Relaxed point defects in ReOs2Ru (Cmcm)

Each is one defect in a periodic cell, named by the atoms that it adds and removes. Nearby atoms may have rearranged, and its site needn't be the most stable one. Unless it was free, the lattice is the bulk crystal's, which may come from another functional.

Cu in place of one Re atom (CuOs24Re11Ru12), relaxed in r2SCAN:
48
Lattice="-5.4732 0 -8.643 2.7366 -4.7407 -8.643 -5.4732 0 17.2861" pbc="T T T"
Re -2.73 -3.165 -11.868
Os -1.38 -3.955 -9.718
Os -4.091 -3.945 -9.721
Ru -5.467 -3.152 -7.561
Re -2.733 -3.159 -7.553
Ru -0.003 -3.157 -7.561
Os -4.094 -0.79 -7.559
Os -1.38 -3.954 -5.4
Os -4.092 -3.943 -5.4
Os 1.396 -3.949 -5.38
Re -5.47 -1.565 -5.403
Ru -2.725 -1.589 -5.395
Ru -5.47 -3.155 -3.235
Re -2.731 -3.165 -3.239
Ru 0.007 -3.155 -3.244
Os -6.842 -0.776 -3.243
Os -4.107 -0.778 -3.244
Os -1.355 -0.778 -3.234
Os -4.083 -3.954 -1.078
Os -6.859 -3.949 -1.098
Os -1.371 -3.942 -1.078
Re -5.476 -1.575 -1.067
Ru -2.738 -1.589 -1.083
Re 0.008 -1.565 -1.076
Cu -8.205 -3.154 1.083
Ru -5.46 -3.158 1.082
Re -2.73 -3.157 1.075
Os -6.832 -0.764 1.081
Os -4.105 -0.781 1.082
Os -1.37 -0.789 1.081
Os -4.083 -3.955 3.24
Os -1.372 -3.944 3.241
Re -5.473 -1.576 3.238
Ru -2.738 -1.59 3.244
Os -6.858 -3.946 3.262
Ru -8.205 -1.603 3.258
Ru -5.468 -3.169 5.404
Re -2.731 -3.166 5.388
Os -9.567 -0.775 5.406
Os -6.832 -0.784 5.4
Os -4.104 -0.784 5.408
Os -4.078 -3.945 7.546
Ru -2.731 -1.603 7.549
Ru -8.198 -1.59 7.564
Re -5.463 -1.576 7.569
Os -6.831 -0.78 9.726
Os -4.105 -0.765 9.726
Re -5.461 -1.575 11.875

Cu in place of one Ru atom (CuOs24Re12Ru11), relaxed in r2SCAN:
48
Lattice="-5.4732 0 -8.643 2.7366 -4.7407 -8.643 -5.4732 0 17.2861" pbc="T T T"
Re -2.737 -3.17 -11.888
Os -1.369 -3.952 -9.723
Os -4.116 -3.947 -9.738
Cu -5.473 -3.157 -7.563
Re -2.731 -3.169 -7.565
Ru 0.003 -3.152 -7.562
Os -4.109 -0.794 -7.56
Os -1.371 -3.952 -5.404
Os 1.374 -3.953 -5.405
Os -4.118 -3.946 -5.391
Re -5.472 -1.583 -5.374
Ru -2.739 -1.592 -5.401
Ru 0 -3.149 -3.251
Re -2.737 -3.175 -3.241
Ru -5.473 -3.149 -3.231
Os -6.83 -0.778 -3.242
Os -4.114 -0.783 -3.237
Os -1.359 -0.783 -3.246
Os -6.847 -3.953 -1.077
Os -4.102 -3.952 -1.078
Os -1.355 -3.946 -1.091
Re -5.473 -1.579 -1.076
Ru -2.735 -1.592 -1.082
Re -0.001 -1.583 -1.109
Re -8.21 -3.173 1.08
Ru -5.476 -3.152 1.08
Re -2.742 -3.169 1.083
Os -6.84 -0.788 1.081
Os -4.111 -0.785 1.083
Os -1.364 -0.794 1.078
Os -6.846 -3.954 3.245
Os -4.104 -3.952 3.241
Ru -8.21 -1.587 3.237
Re -5.472 -1.58 3.242
Ru -2.733 -1.59 3.246
Os -1.357 -3.947 3.256
Re -2.737 -3.17 5.405
Ru -5.473 -3.15 5.402
Os -9.59 -0.778 5.403
Os -6.832 -0.778 5.405
Os -4.114 -0.778 5.399
Os -4.101 -3.954 7.559
Ru -8.214 -1.59 7.558
Re -5.475 -1.58 7.561
Ru -2.736 -1.587 7.567
Os -6.836 -0.785 9.721
Os -4.107 -0.788 9.723
Re -5.474 -1.579 11.88

Cu in place of one Os atom (CuOs23Re12Ru12), relaxed in r2SCAN:
48
Lattice="-5.4732 0 -8.643 2.7366 -4.7407 -8.643 -5.4732 0 17.2861" pbc="T T T"
Re -2.74 -3.156 -11.881
Os -4.094 -3.961 -9.741
Os -1.376 -3.954 -9.72
Ru -5.467 -3.152 -7.561
Re -2.736 -3.152 -7.558
Ru 0.003 -3.15 -7.56
Os -4.107 -0.784 -7.56
Os -4.093 -3.961 -5.384
Os -1.374 -3.958 -5.395
Os 1.378 -3.955 -5.402
Re -5.47 -1.565 -5.406
Ru -2.73 -1.58 -5.396
Re -2.733 -3.162 -3.237
Ru -5.454 -3.146 -3.24
Ru 0.014 -3.15 -3.24
Os -6.827 -0.784 -3.249
Os -4.105 -0.789 -3.24
Os -1.356 -0.782 -3.24
Os -4.089 -3.955 -1.078
Os -1.365 -3.956 -1.07
Os -6.841 -3.944 -1.08
Re -5.469 -1.568 -1.107
Ru -2.729 -1.586 -1.081
Re 0.005 -1.567 -1.078
Re -8.223 -3.169 1.082
Re -2.736 -3.16 1.082
Ru -5.472 -3.147 1.083
Cu -6.842 -0.782 1.081
Os -4.109 -0.785 1.08
Os -1.362 -0.787 1.078
Os -4.092 -3.954 3.245
Os -1.365 -3.953 3.236
Os -6.844 -3.943 3.237
Ru -8.188 -1.574 3.249
Ru -2.728 -1.587 3.245
Re -5.468 -1.567 3.272
Re -2.732 -3.161 5.402
Ru -5.464 -3.147 5.406
Os -9.573 -0.792 5.405
Os -6.827 -0.785 5.412
Os -4.1 -0.799 5.404
Os -4.097 -3.956 7.561
Ru -8.202 -1.582 7.565
Re -5.472 -1.57 7.569
Ru -2.715 -1.575 7.56
Os -6.834 -0.783 9.728
Os -4.112 -0.788 9.728
Re -5.474 -1.571 11.886
